Relaxed crystal structures

Hg4TeSe3 (P-43m), relaxed in r2SCAN+rVV10:
{"group": "P-43m", "cell": {"a": 6.242}, "sites": [["Hg", "4e", 0.2578, 0.2578, 0.2578], ["Te", "1a", 0, 0, 0], ["Se", "3c", 0, 0.5, 0.5]]}

Zn4Te3S (P-43m), relaxed in r2SCAN+rVV10:
{"group": "P-43m", "cell": {"a": 5.907}, "sites": [["Zn", "4e", 0.2338, 0.2338, 0.2338], ["S", "1a", 0, 0, 0], ["Te", "3c", 0, 0.5, 0.5]]}
